Relaxed crystal structures

MoPt2 (C2/m), no spin, relaxed in r2SCAN:
{"group": "C2/m", "cell": {"a": 4.824, "b": 8.309, "c": 5.528, "beta": 124.99}, "sites": [["Mo", "4i", 0.0035, 0, 0.2401], ["Pt", "8j", 0.0044, 0.3367, 0.2513]]}

MoNi2 (Immm), relaxed in OFR2:
{"group": "Immm", "cell": {"a": 2.591, "b": 7.62, "c": 3.624}, "sites": [["Mo", "2a", 0, 0, 0], ["Ni", "4g", 0, 0.3308, 0]]}

TaMo2 (P-3m1), relaxed in r2SCAN:
{"group": "P-3m1", "cell": {"a": 4.497, "c": 2.794}, "sites": [["Ta", "1a", 0, 0, 0], ["Mo", "2d", "1/3", "2/3", 0.3428]]}

TaNb2Mo3 (P-3m1), relaxed in r2SCAN:
{"group": "P-3m1", "cell": {"a": 4.549, "c": 5.577}, "sites": [["Ta", "1a", 0, 0, 0], ["Nb", "2d", "1/3", "2/3", 0.6687], ["Mo", "2d", "1/3", "2/3", 0.1675], ["Mo", "1b", 0, 0, 0.5]]}

Nb3Mo4 (R-3m), relaxed in r2SCAN:
{"group": "R-3m", "cell": {"a": 4.517, "c": 19.677}, "sites": [["Nb", "3a", 0, 0, 0], ["Nb", "6c", 0, 0, 0.4268], ["Mo", "6c", 0, 0, 0.146], ["Mo", "6c", 0, 0, 0.2839]]}

MoIrPt (Imm2), relaxed in r2SCAN:
{"group": "Imm2", "cell": {"a": 2.744, "b": 3.895, "c": 8.35}, "sites": [["Mo", "2a", 0, 0, 0], ["Ir", "2a", 0, 0, 0.3449], ["Pt", "2a", 0, 0, 0.6715]]}

VMo2 (P-3m1), relaxed in r2SCAN:
{"group": "P-3m1", "cell": {"a": 4.36, "c": 2.696}, "sites": [["V", "1a", 0, 0, 0], ["Mo", "2d", "1/3", "2/3", 0.3367]]}

TiMo2 (P-3m1), relaxed in revTPSS:
{"group": "P-3m1", "cell": {"a": 4.398, "c": 2.771}, "sites": [["Ti", "1a", 0, 0, 0], ["Mo", "2d", "1/3", "2/3", 0.3492]]}

TiV2Mo6 (P-31m), relaxed in revTPSS:
{"group": "P-31m", "cell": {"a": 7.547, "c": 2.717}, "sites": [["Ti", "1a", 0, 0, 0], ["V", "2c", "1/3", "2/3", 0], ["Mo", "6k", 0.3367, 0, 0.3389]]}

VWMo (P3m1), relaxed in r2SCAN:
{"group": "P3m1", "cell": {"a": 4.368, "c": 2.705}, "sites": [["V", "1a", 0, 0, 0], ["Mo", "1b", "1/3", "2/3", 0.3256], ["W", "1c", "2/3", "1/3", 0.6557]]}

VWMo (P3m1), relaxed in revTPSS:
{"group": "P3m1", "cell": {"a": 4.352, "c": 2.69}, "sites": [["V", "1a", 0, 0, 0], ["Mo", "1b", "1/3", "2/3", 0.3253], ["W", "1c", "2/3", "1/3", 0.658]]}

V2Mo3 (R-3m), relaxed in r2SCAN:
{"group": "R-3m", "cell": {"a": 4.337, "c": 13.447}, "sites": [["Mo", "3a", 0, 0, 0], ["Mo", "6c", 0, 0, 0.1994], ["V", "6c", 0, 0, 0.3978]]}
